Relaxed structures from a DFT study of Zn at the coincidence interface of Cu(111) with Si-terminated 3C-SiC(111)

They can include metastable forms and reference structures, such as a clean host or a free molecule. Learned potentials proposed many of the starting structures, and made any amorphous part.

A periodic cell (C36Cu90Si36Zn), relaxed in r2SCAN with the first 31 atoms held:
163
Lattice="8.8487 2.1895 0 -6.3205 6.5684 0 0 0 24.6907" pbc="T T T"
Si -6.311 6.565 21.035
Si -2.102 2.193 21.056
Si 0.854 2.906 21.062
Si 3.801 3.646 21.059
Si -4.214 4.379 21.062
Si -1.255 5.106 21.078
Si 1.691 5.828 21.056
Si -3.354 7.295 21.056
Si -0.404 8.031 21.062
C 4.23 1.941 21.624
C 2.111 4.128 21.624
C 5.064 4.869 21.624
C 1.278 1.195 21.674
C 7.186 2.686 21.674
C -0.829 3.401 21.689
C -2.945 5.589 21.689
C 0.008 6.327 21.689
C 2.941 7.057 21.674
Cu 1.317 2.078 23.549
Cu -1.25 2.238 23.498
Cu 6.401 2.279 23.549
Cu -0.014 4.308 23.487
Cu -2.566 4.429 23.487
Cu -3.741 6.535 23.498
Cu 1.226 6.544 23.498
Cu -6.311 6.565 23.499
Cu -1.185 6.579 23.487
Cu 3.686 6.581 23.549
Cu 3.895 2.175 23.578
Cu 2.481 4.3 23.578
Cu 5.029 4.463 23.578
Cu -0.005 1.45 0.9
Cu 2.559 1.456 0.908
Cu 5.101 1.454 0.902
Cu -1.276 3.648 0.876
Cu 1.258 3.616 0.902
Cu 3.804 3.645 0.918
Cu 6.322 3.661 0.91
Cu 0.02 5.811 0.876
Cu 2.531 5.817 0.908
Cu -5.041 5.852 0.9
Cu -2.502 5.853 0.875
Cu 5.052 5.863 0.902
Cu 1.289 8.012 0.901
Cu -1.247 5.103 2.947
Cu 1.282 0.726 2.963
Cu -2.518 2.922 2.961
Cu 0.006 2.91 2.96
Cu 2.545 2.909 2.971
Cu 5.079 2.912 2.973
Cu 7.601 2.912 2.965
Cu -3.772 5.114 2.957
Cu 1.279 5.093 2.961
Cu 3.808 5.106 2.973
Cu -2.499 7.293 2.96
Cu 0.028 7.283 2.96
Cu 2.549 7.291 2.964
Cu -1.251 2.186 5.024
Cu 1.283 2.179 5.021
Cu 3.821 2.181 5.024
Cu 6.347 2.179 5.025
Cu -2.506 4.376 5.027
Cu 0.017 4.369 5.024
Cu 2.55 4.362 5.025
Cu 5.077 4.373 5.024
Cu 1.289 6.549 5.024
Cu -6.297 6.559 5.018
Cu -3.762 6.562 5.017
Cu -1.235 6.559 5.028
Cu 3.817 6.56 5.022
Cu 0.019 1.446 7.065
Cu 2.567 1.446 7.071
Cu 5.096 1.453 7.094
Cu -1.246 3.642 7.099
Cu 1.285 3.628 7.084
Cu 3.826 3.639 7.093
Cu 6.34 3.644 7.085
Cu -5.023 5.829 7.065
Cu -2.493 5.833 7.097
Cu 0.03 5.818 7.098
Cu 2.557 5.813 7.081
Cu 5.079 5.832 7.093
Cu 1.296 8.008 7.067
Cu 1.293 0.718 9.107
Cu -0.001 2.889 9.146
Cu 7.604 2.897 9.108
Cu -3.754 5.119 9.143
Cu 0.055 7.271 9.145
Cu 2.572 7.274 9.106
Cu -2.525 2.919 9.162
Zn 2.572 2.898 9.194
Cu 5.102 2.915 9.18
Cu -1.228 5.09 9.182
Cu 1.294 5.069 9.161
Cu 3.824 5.102 9.175
Cu -2.458 7.29 9.162
Cu -6.296 6.551 11.119
Cu -1.302 2.137 11.189
Cu 6.347 2.104 11.212
Cu 1.23 2.194 11.23
Cu 1.362 6.514 11.185
Cu -3.759 6.625 11.187
Cu 3.885 6.586 11.205
Cu 0.012 4.343 11.278
Cu -2.495 4.393 11.27
Cu -1.202 6.533 11.272
Cu 3.823 2.17 11.379
Cu 2.571 4.372 11.366
Cu 5.089 4.354 11.351
Si 6.75 4.364 13.448
Si -1.256 5.108 13.432
Si -6.314 6.568 13.444
Si 2.943 0.737 13.451
Si 0.84 2.941 13.455
Si 3.801 3.65 13.474
Si -4.183 4.379 13.45
Si 1.707 5.845 13.451
Si -0.425 8.006 13.452
C 1.262 1.227 14.105
C 4.217 1.942 14.114
C 7.165 2.662 14.104
C -0.846 3.407 14.112
C 2.115 4.141 14.118
C 5.071 4.864 14.114
C -2.935 5.604 14.11
C 0.012 6.314 14.112
C 2.972 7.058 14.104
Si 1.268 1.22 16
Si 4.219 1.945 16.014
Si 7.168 2.669 16
Si -0.839 3.405 16.007
Si 2.116 4.138 16.015
Si 5.067 4.863 16.013
Si -2.939 5.598 16.006
Si 0.01 6.32 16.007
Si 2.964 7.055 16
C -0.418 1.7 16.626
C 2.534 2.432 16.635
C 5.487 3.159 16.634
C -2.522 3.895 16.637
C 0.428 4.618 16.638
C 3.381 5.354 16.634
C -4.626 6.086 16.626
C -1.674 6.81 16.637
C 1.276 7.537 16.626
Si -0.415 1.701 18.52
Si 2.537 2.429 18.531
Si 5.487 3.161 18.531
Si -2.522 3.894 18.536
Si 0.428 4.616 18.536
Si 3.378 5.351 18.531
Si -4.626 6.081 18.52
Si -1.673 6.81 18.536
Si 1.273 7.538 18.52
C 3.801 3.647 19.145
C -6.312 6.566 19.142
C -2.094 2.19 19.151
C 0.848 2.909 19.154
C -4.21 4.383 19.154
C -1.256 5.107 19.169
C 1.689 5.839 19.152
C -3.363 7.291 19.152
C -0.405 8.027 19.154

A periodic cell (C36Cu90Si36Zn), relaxed in r2SCAN with the first 31 atoms held:
163
Lattice="8.8487 2.1895 0 -6.3205 6.5684 0 0 0 24.6907" pbc="T T T"
Si -6.311 6.565 21.035
Si -2.102 2.193 21.056
Si 0.854 2.906 21.062
Si 3.801 3.646 21.059
Si -4.214 4.379 21.062
Si -1.255 5.106 21.078
Si 1.691 5.828 21.056
Si -3.354 7.295 21.056
Si -0.404 8.031 21.062
C 4.23 1.941 21.624
C 2.111 4.128 21.624
C 5.064 4.869 21.624
C 1.278 1.195 21.674
C 7.186 2.686 21.674
C -0.829 3.401 21.689
C -2.945 5.589 21.689
C 0.008 6.327 21.689
C 2.941 7.057 21.674
Cu 1.317 2.078 23.549
Cu -1.25 2.238 23.498
Cu 6.401 2.279 23.549
Cu -0.014 4.308 23.487
Cu -2.566 4.429 23.487
Cu -3.741 6.535 23.498
Cu 1.226 6.544 23.498
Cu -6.311 6.565 23.499
Cu -1.185 6.579 23.487
Cu 3.686 6.581 23.549
Cu 3.895 2.175 23.578
Cu 2.481 4.3 23.578
Cu 5.029 4.463 23.578
Cu -0.007 1.453 0.9
Cu 2.558 1.459 0.909
Cu 5.1 1.457 0.903
Cu 1.256 3.619 0.902
Cu 3.802 3.648 0.92
Cu -1.279 3.65 0.876
Cu 6.319 3.663 0.91
Cu 0.019 5.814 0.876
Cu 2.529 5.82 0.909
Cu -5.042 5.855 0.899
Cu -2.503 5.856 0.876
Cu 5.05 5.867 0.902
Cu 1.287 8.014 0.9
Cu -1.25 5.107 2.947
Cu 1.279 0.733 2.963
Cu -2.523 2.926 2.962
Cu 0.002 2.914 2.959
Cu 2.541 2.915 2.975
Cu 5.075 2.917 2.974
Cu 7.597 2.917 2.962
Cu -3.775 5.122 2.959
Cu 1.277 5.097 2.961
Cu 3.805 5.112 2.974
Cu -2.502 7.299 2.961
Cu 0.026 7.288 2.958
Cu 2.547 7.298 2.962
Cu -1.258 2.189 5.019
Cu 1.277 2.188 5.024
Cu 3.815 2.19 5.029
Cu 6.342 2.184 5.024
Cu -2.511 4.383 5.024
Cu 0.016 4.373 5.025
Cu 2.547 4.37 5.03
Cu 5.069 4.379 5.03
Cu -6.302 6.568 5.017
Cu -3.768 6.577 5.018
Cu -1.238 6.567 5.024
Cu 1.29 6.557 5.019
Cu 3.814 6.57 5.023
Cu 0.012 1.457 7.065
Cu 2.558 1.466 7.085
Cu 5.087 1.464 7.095
Cu -1.251 3.642 7.086
Cu 1.287 3.636 7.096
Cu 3.815 3.646 7.108
Cu 6.331 3.65 7.086
Cu -5.029 5.844 7.064
Cu -2.505 5.848 7.084
Cu 0.034 5.832 7.084
Cu 2.555 5.824 7.084
Cu 5.07 5.84 7.096
Cu 1.292 8.018 7.064
Cu 1.291 0.74 9.106
Cu 0.012 2.895 9.147
Cu 7.598 2.911 9.107
Cu -3.775 5.13 9.144
Cu 0.052 7.294 9.145
Cu 2.566 7.287 9.105
Cu -2.533 2.919 9.165
Cu 2.563 2.913 9.182
Cu 5.081 2.925 9.183
Zn -1.237 5.106 9.186
Cu 1.305 5.076 9.163
Cu 3.813 5.1 9.181
Cu -2.483 7.323 9.164
Cu -6.296 6.566 11.116
Cu 6.344 2.125 11.215
Cu -1.301 2.15 11.191
Cu 1.238 2.22 11.214
Cu 1.356 6.528 11.186
Cu -3.767 6.642 11.186
Cu 3.876 6.595 11.209
Cu -2.508 4.404 11.29
Cu 0.011 4.357 11.293
Cu 2.567 4.381 11.349
Cu -1.211 6.562 11.29
Cu 3.811 2.194 11.355
Cu 5.084 4.368 11.354
Si 2.945 0.735 13.45
Si -1.255 5.105 13.435
Si 1.706 5.842 13.449
Si -6.313 6.565 13.442
Si 0.84 2.937 13.453
Si 3.801 3.647 13.471
Si -4.182 4.376 13.453
Si 6.75 4.361 13.45
Si -0.425 8.005 13.453
C 1.263 1.224 14.104
C 4.217 1.94 14.114
C 7.166 2.659 14.104
C -0.845 3.403 14.114
C 2.115 4.139 14.115
C 5.07 4.86 14.115
C -2.935 5.602 14.113
C 0.013 6.312 14.114
C 2.972 7.054 14.104
Si 1.268 1.219 15.999
Si 4.219 1.943 16.014
Si 7.169 2.667 16
Si -0.838 3.402 16.008
Si 2.117 4.136 16.014
Si 5.067 4.86 16.014
Si -2.939 5.596 16.007
Si 0.011 6.319 16.008
Si 2.964 7.053 15.999
C -0.418 1.698 16.627
C 2.534 2.43 16.634
C 5.487 3.157 16.634
C -2.521 3.893 16.638
C 0.428 4.616 16.638
C 3.381 5.352 16.634
C -4.626 6.084 16.627
C -1.674 6.809 16.638
C 1.276 7.535 16.627
Si -0.414 1.7 18.521
Si 2.537 2.428 18.531
Si 5.487 3.16 18.531
Si -2.522 3.892 18.536
Si 0.429 4.615 18.536
Si 3.378 5.349 18.531
Si -4.626 6.08 18.52
Si -1.673 6.809 18.536
Si 1.273 7.537 18.521
C 3.801 3.646 19.145
C -6.312 6.565 19.142
C -2.093 2.189 19.152
C 0.848 2.908 19.154
C -4.21 4.383 19.154
C -1.255 5.106 19.169
C 1.69 5.838 19.152
C -3.363 7.29 19.152
C -0.404 8.026 19.154

A periodic cell (C36Cu90Si36Zn), relaxed in r2SCAN with the first 31 atoms held:
163
Lattice="8.8487 2.1895 0 -6.3205 6.5684 0 0 0 24.6907" pbc="T T T"
Si -6.311 6.565 21.035
Si -2.102 2.193 21.056
Si 0.854 2.906 21.062
Si 3.801 3.646 21.059
Si -4.214 4.379 21.062
Si -1.255 5.106 21.078
Si 1.691 5.828 21.056
Si -3.354 7.295 21.056
Si -0.404 8.031 21.062
C 4.23 1.941 21.624
C 2.111 4.128 21.624
C 5.064 4.869 21.624
C 1.278 1.195 21.674
C 7.186 2.686 21.674
C -0.829 3.401 21.689
C -2.945 5.589 21.689
C 0.008 6.327 21.689
C 2.941 7.057 21.674
Cu 1.317 2.078 23.549
Cu -1.25 2.238 23.498
Cu 6.401 2.279 23.549
Cu -0.014 4.308 23.487
Cu -2.566 4.429 23.487
Cu -3.741 6.535 23.498
Cu 1.226 6.544 23.498
Cu -6.311 6.565 23.499
Cu -1.185 6.579 23.487
Cu 3.686 6.581 23.549
Cu 3.895 2.175 23.578
Cu 2.481 4.3 23.578
Cu 5.029 4.463 23.578
Cu -0.004 1.451 0.899
Cu 2.56 1.458 0.908
Cu 5.103 1.455 0.902
Cu -1.276 3.649 0.876
Cu 1.259 3.617 0.903
Cu 3.805 3.646 0.919
Cu 6.323 3.662 0.908
Cu 0.021 5.812 0.876
Cu 2.532 5.819 0.909
Cu -5.04 5.853 0.9
Cu -2.501 5.854 0.875
Cu 5.053 5.865 0.903
Cu 1.29 8.013 0.901
Cu -1.246 5.104 2.949
Cu 1.284 0.73 2.963
Cu -2.518 2.922 2.96
Cu 0.006 2.912 2.959
Cu 2.547 2.912 2.973
Cu 5.08 2.914 2.972
Cu 7.603 2.915 2.962
Cu -3.771 5.118 2.959
Cu 1.28 5.095 2.963
Cu 3.809 5.108 2.974
Cu -2.497 7.296 2.958
Cu 0.03 7.285 2.958
Cu 2.551 7.294 2.965
Cu -1.25 2.189 5.023
Cu 1.283 2.186 5.02
Cu 3.824 2.185 5.024
Cu 6.352 2.182 5.02
Cu -2.505 4.375 5.023
Cu 0.02 4.37 5.029
Cu 2.551 4.366 5.029
Cu 5.076 4.375 5.027
Cu -6.293 6.565 5.017
Cu -3.759 6.57 5.018
Cu -1.232 6.562 5.024
Cu 1.293 6.553 5.025
Cu 3.819 6.563 5.024
Cu 0.021 1.454 7.065
Cu 2.563 1.462 7.072
Cu 5.104 1.462 7.084
Cu -1.244 3.644 7.1
Cu 1.292 3.631 7.097
Cu 3.822 3.642 7.103
Cu 6.341 3.648 7.083
Cu -5.02 5.836 7.063
Cu -2.49 5.83 7.084
Cu 0.035 5.822 7.097
Cu 2.56 5.817 7.085
Cu 5.078 5.833 7.097
Cu 1.302 8.014 7.065
Cu 1.289 0.733 9.105
Cu 0.015 2.895 9.146
Cu 7.604 2.905 9.106
Cu -3.757 5.114 9.145
Cu 0.071 7.276 9.144
Cu 2.579 7.279 9.105
Cu -2.519 2.925 9.163
Cu 2.565 2.913 9.182
Cu 5.096 2.933 9.181
Cu -1.219 5.089 9.186
Cu 1.303 5.068 9.162
Cu 3.819 5.095 9.179
Zn -2.463 7.306 9.171
Cu -6.293 6.555 11.117
Cu -1.293 2.143 11.188
Cu 6.351 2.112 11.213
Cu 1.244 2.21 11.216
Cu 1.367 6.514 11.183
Cu -3.769 6.624 11.199
Cu 3.885 6.586 11.208
Cu 0.021 4.346 11.277
Cu -2.491 4.396 11.275
Cu 2.579 4.371 11.348
Cu -1.188 6.535 11.292
Cu 3.819 2.179 11.376
Cu 5.095 4.359 11.351
Si 6.75 4.363 13.447
Si -1.257 5.106 13.436
Si 1.706 5.843 13.449
Si -6.313 6.566 13.442
Si 2.945 0.737 13.452
Si 0.839 2.938 13.45
Si 3.801 3.65 13.474
Si -4.183 4.379 13.453
Si -0.426 8.006 13.453
C 1.262 1.227 14.104
C 4.217 1.942 14.117
C 7.165 2.661 14.102
C -0.846 3.405 14.112
C 2.114 4.14 14.115
C 5.071 4.863 14.114
C -2.936 5.603 14.114
C 0.013 6.313 14.112
C 2.971 7.056 14.104
Si 1.268 1.22 15.999
Si 4.219 1.944 16.015
Si 7.168 2.668 15.999
Si -0.839 3.404 16.007
Si 2.116 4.136 16.014
Si 5.067 4.862 16.014
Si -2.939 5.597 16.008
Si 0.01 6.32 16.007
Si 2.964 7.054 15.999
C -0.418 1.699 16.626
C 2.533 2.431 16.634
C 5.487 3.158 16.634
C -2.521 3.894 16.638
C 0.427 4.617 16.638
C 3.381 5.352 16.634
C -4.626 6.085 16.626
C -1.674 6.81 16.638
C 1.276 7.537 16.626
Si -0.415 1.7 18.52
Si 2.537 2.429 18.531
Si 5.487 3.161 18.531
Si -2.522 3.893 18.536
Si 0.428 4.616 18.536
Si 3.378 5.35 18.531
Si -4.626 6.081 18.52
Si -1.673 6.81 18.536
Si 1.273 7.538 18.52
C 3.801 3.646 19.145
C -6.312 6.566 19.142
C -2.094 2.189 19.152
C 0.848 2.909 19.154
C -4.21 4.383 19.154
C -1.256 5.106 19.169
C 1.69 5.839 19.151
C -3.363 7.29 19.152
C -0.405 8.027 19.154

A periodic cell (C36Cu90Si36Zn), relaxed in r2SCAN with the first 31 atoms held:
163
Lattice="8.8487 2.1895 0 -6.3205 6.5684 0 0 0 24.6907" pbc="T T T"
Si -6.311 6.565 21.035
Si -2.102 2.193 21.056
Si 0.854 2.906 21.062
Si 3.801 3.646 21.059
Si -4.214 4.379 21.062
Si -1.255 5.106 21.078
Si 1.691 5.828 21.056
Si -3.354 7.295 21.056
Si -0.404 8.031 21.062
C 4.23 1.941 21.624
C 2.111 4.128 21.624
C 5.064 4.869 21.624
C 1.278 1.195 21.674
C 7.186 2.686 21.674
C -0.829 3.401 21.689
C -2.945 5.589 21.689
C 0.008 6.327 21.689
C 2.941 7.057 21.674
Cu 1.317 2.078 23.549
Cu -1.25 2.238 23.498
Cu 6.401 2.279 23.549
Cu -0.014 4.308 23.487
Cu -2.566 4.429 23.487
Cu -3.741 6.535 23.498
Cu 1.226 6.544 23.498
Cu -6.311 6.565 23.499
Cu -1.185 6.579 23.487
Cu 3.686 6.581 23.549
Cu 3.895 2.175 23.578
Cu 2.481 4.3 23.578
Cu 5.029 4.463 23.578
Cu -0.003 1.451 0.9
Cu 2.561 1.457 0.908
Cu 5.103 1.455 0.903
Cu -1.275 3.649 0.876
Cu 1.26 3.617 0.902
Cu 3.806 3.646 0.919
Cu 6.323 3.662 0.909
Cu 0.022 5.812 0.876
Cu 2.533 5.818 0.908
Cu -5.039 5.853 0.899
Cu -2.499 5.854 0.877
Cu 5.054 5.865 0.902
Cu 1.29 8.013 0.901
Cu -1.243 5.105 2.949
Cu 1.286 0.728 2.963
Cu -2.516 2.924 2.961
Cu 0.009 2.912 2.958
Cu 2.549 2.911 2.973
Cu 5.082 2.915 2.974
Cu 7.603 2.914 2.963
Cu -3.769 5.119 2.958
Cu 1.283 5.094 2.96
Cu 3.812 5.109 2.972
Cu -2.496 7.296 2.962
Cu 0.031 7.285 2.96
Cu 2.552 7.293 2.961
Cu -1.248 2.188 5.02
Cu 1.288 2.182 5.02
Cu 3.827 2.185 5.029
Cu 6.351 2.18 5.026
Cu -2.504 4.382 5.024
Cu 0.025 4.37 5.025
Cu 2.558 4.365 5.024
Cu 5.08 4.377 5.027
Cu -6.294 6.559 5.012
Cu -3.757 6.57 5.022
Cu -1.23 6.562 5.03
Cu 1.295 6.55 5.023
Cu 3.822 6.565 5.021
Cu 0.024 1.443 7.052
Cu 2.574 1.459 7.084
Cu 5.1 1.458 7.099
Cu -1.246 3.649 7.086
Cu 1.305 3.632 7.084
Cu 3.829 3.641 7.105
Cu 6.342 3.647 7.085
Cu -5.018 5.836 7.063
Cu -2.488 5.84 7.1
Cu 0.038 5.822 7.097
Cu 2.566 5.816 7.08
Cu 5.081 5.838 7.094
Cu 1.302 8.008 7.065
Cu 1.313 0.724 9.106
Cu 7.605 2.89 9.106
Cu -3.748 5.122 9.142
Cu 0.059 7.274 9.147
Cu 2.583 7.28 9.103
Cu -2.528 2.923 9.165
Zn 0.021 2.899 9.15
Cu 2.592 2.904 9.183
Cu 5.098 2.919 9.183
Cu -1.227 5.108 9.187
Cu 1.315 5.078 9.161
Cu 3.825 5.095 9.176
Cu -2.46 7.307 9.165
Cu -6.284 6.556 11.118
Cu -1.297 2.136 11.201
Cu 6.355 2.113 11.215
Cu 1.259 2.204 11.229
Cu 1.37 6.521 11.184
Cu -3.749 6.63 11.185
Cu 3.896 6.589 11.202
Cu -2.483 4.401 11.275
Cu 0.028 4.359 11.295
Cu 2.586 4.376 11.344
Cu -1.195 6.547 11.277
Cu 3.825 2.181 11.36
Cu 5.097 4.359 11.352
Si 2.943 0.737 13.449
Si -1.258 5.106 13.436
Si 1.704 5.842 13.448
Si -6.316 6.567 13.444
Si 0.836 2.94 13.453
Si 3.8 3.65 13.47
Si -4.185 4.379 13.45
Si 6.748 4.363 13.453
Si -0.426 8.006 13.452
C 1.26 1.227 14.103
C 4.216 1.942 14.113
C 7.164 2.66 14.106
C -0.848 3.405 14.116
C 2.113 4.14 14.115
C 5.068 4.864 14.115
C -2.938 5.604 14.111
C 0.011 6.314 14.112
C 2.969 7.056 14.103
Si 1.267 1.22 15.999
Si 4.218 1.944 16.013
Si 7.168 2.668 16
Si -0.84 3.404 16.009
Si 2.116 4.137 16.014
Si 5.065 4.862 16.014
Si -2.941 5.598 16.006
Si 0.009 6.32 16.007
Si 2.963 7.054 15.999
C -0.419 1.699 16.627
C 2.533 2.431 16.634
C 5.486 3.159 16.634
C -2.523 3.894 16.638
C 0.427 4.618 16.638
C 3.38 5.353 16.634
C -4.627 6.085 16.626
C -1.675 6.81 16.637
C 1.275 7.536 16.627
Si -0.415 1.7 18.521
Si 2.536 2.429 18.531
Si 5.486 3.161 18.531
Si -2.523 3.893 18.536
Si 0.428 4.616 18.536
Si 3.378 5.35 18.531
Si -4.626 6.081 18.52
Si -1.674 6.81 18.536
Si 1.273 7.538 18.521
C 3.8 3.647 19.145
C -6.312 6.566 19.142
C -2.094 2.189 19.151
C 0.848 2.909 19.154
C -4.211 4.383 19.154
C -1.256 5.106 19.169
C 1.689 5.839 19.152
C -3.363 7.29 19.151
C -0.405 8.027 19.154

A periodic cell (C36Cu90Si36Zn), relaxed in r2SCAN with the first 31 atoms held:
163
Lattice="8.8487 2.1895 0 -6.3205 6.5684 0 0 0 24.6907" pbc="T T T"
Si -6.311 6.565 21.035
Si -2.102 2.193 21.056
Si 0.854 2.906 21.062
Si 3.801 3.646 21.059
Si -4.214 4.379 21.062
Si -1.255 5.106 21.078
Si 1.691 5.828 21.056
Si -3.354 7.295 21.056
Si -0.404 8.031 21.062
C 4.23 1.941 21.624
C 2.111 4.128 21.624
C 5.064 4.869 21.624
C 1.278 1.195 21.674
C 7.186 2.686 21.674
C -0.829 3.401 21.689
C -2.945 5.589 21.689
C 0.008 6.327 21.689
C 2.941 7.057 21.674
Cu 1.317 2.078 23.549
Cu -1.25 2.238 23.498
Cu 6.401 2.279 23.549
Cu -0.014 4.308 23.487
Cu -2.566 4.429 23.487
Cu -3.741 6.535 23.498
Cu 1.226 6.544 23.498
Cu -6.311 6.565 23.499
Cu -1.185 6.579 23.487
Cu 3.686 6.581 23.549
Cu 3.895 2.175 23.578
Cu 2.481 4.3 23.578
Cu 5.029 4.463 23.578
Cu -0.009 1.454 0.9
Cu 2.556 1.46 0.908
Cu 5.098 1.459 0.903
Cu 1.254 3.62 0.903
Cu 3.8 3.649 0.918
Cu -1.281 3.652 0.877
Cu 6.317 3.665 0.909
Cu 0.016 5.815 0.876
Cu 2.526 5.822 0.908
Cu -5.044 5.856 0.899
Cu -2.505 5.856 0.876
Cu 5.048 5.868 0.902
Cu 1.285 8.016 0.9
Cu 1.276 0.734 2.962
Cu -2.527 2.929 2.963
Cu -0.002 2.917 2.961
Cu 2.537 2.915 2.972
Cu 5.07 2.921 2.971
Cu 7.593 2.921 2.962
Cu -3.779 5.123 2.959
Cu -1.254 5.109 2.951
Cu 1.271 5.099 2.961
Cu 3.799 5.114 2.972
Cu -2.505 7.301 2.959
Cu 0.02 7.291 2.958
Cu 2.541 7.3 2.961
Cu 0.012 0.004 5.011
Cu -1.264 2.197 5.025
Cu 1.272 2.189 5.023
Cu 3.811 2.192 5.026
Cu 6.333 2.192 5.019
Cu -2.517 4.387 5.031
Cu 0.009 4.376 5.031
Cu 2.537 4.369 5.024
Cu 5.061 4.386 5.027
Cu -3.768 6.578 5.017
Cu -1.243 6.57 5.028
Cu 1.279 6.559 5.019
Cu 3.806 6.572 5.019
Cu 0.004 1.463 7.064
Cu 2.554 1.469 7.081
Cu 5.08 1.47 7.094
Cu 1.277 3.636 7.096
Cu 3.805 3.649 7.102
Cu -1.26 3.655 7.103
Cu 6.319 3.659 7.084
Cu 0.017 5.831 7.099
Cu 2.543 5.818 7.072
Cu 5.061 5.846 7.097
Cu -5.031 5.851 7.051
Cu -2.505 5.851 7.099
Cu 1.275 8.026 7.051
Cu 1.286 0.759 9.104
Cu -0.009 2.909 9.146
Cu 7.578 2.926 9.105
Cu -3.762 5.138 9.147
Cu 0.023 7.287 9.148
Zn 2.554 7.29 9.108
Cu -2.542 2.938 9.165
Cu 2.554 2.918 9.177
Cu 5.072 2.93 9.178
Cu -1.248 5.111 9.186
Cu 1.274 5.066 9.165
Cu 3.807 5.094 9.182
Cu -2.489 7.321 9.161
Cu 0.013 0.023 11.126
Cu 6.329 2.132 11.215
Cu -1.314 2.162 11.189
Cu 1.224 2.237 11.207
Cu 1.325 6.533 11.2
Cu 3.869 6.599 11.223
Cu -3.777 6.651 11.186
Cu 3.795 2.203 11.346
Cu -2.516 4.412 11.278
Cu -0.014 4.37 11.276
Cu -1.232 6.562 11.274
Cu 2.55 4.393 11.354
Cu 5.073 4.372 11.354
Si 2.95 0.733 13.449
Si 6.752 4.359 13.45
Si -1.252 5.104 13.433
Si -6.309 6.561 13.447
Si 0.842 2.933 13.45
Si 3.804 3.644 13.47
Si -4.178 4.374 13.457
Si 1.712 5.841 13.453
Si -0.421 8.004 13.453
C 1.267 1.223 14.104
C 4.221 1.938 14.114
C 7.169 2.657 14.106
C -0.842 3.402 14.111
C 2.117 4.136 14.114
C 5.073 4.858 14.116
C -2.931 5.6 14.113
C 0.016 6.311 14.112
C 2.976 7.052 14.109
Si 1.271 1.217 16
Si 4.221 1.942 16.014
Si 7.171 2.666 16
Si -0.836 3.402 16.006
Si 2.119 4.134 16.014
Si 5.069 4.858 16.015
Si -2.936 5.595 16.008
Si 0.013 6.318 16.007
Si 2.967 7.051 16.002
C -0.415 1.697 16.626
C 2.536 2.429 16.634
C 5.489 3.156 16.635
C -2.519 3.891 16.638
C 0.43 4.615 16.637
C 3.383 5.35 16.635
C -4.623 6.083 16.627
C -1.671 6.808 16.638
C 1.278 7.534 16.628
Si -0.413 1.699 18.52
Si 2.538 2.428 18.531
Si 5.489 3.159 18.532
Si -2.521 3.892 18.536
Si 0.43 4.615 18.536
Si 3.38 5.348 18.532
Si -4.624 6.08 18.521
Si -1.672 6.809 18.536
Si 1.275 7.536 18.521
C 3.802 3.645 19.146
C -6.311 6.565 19.142
C -2.092 2.188 19.152
C 0.849 2.908 19.154
C -4.209 4.382 19.154
C -1.254 5.105 19.169
C 1.691 5.838 19.152
C -3.361 7.289 19.152
C -0.403 8.025 19.155
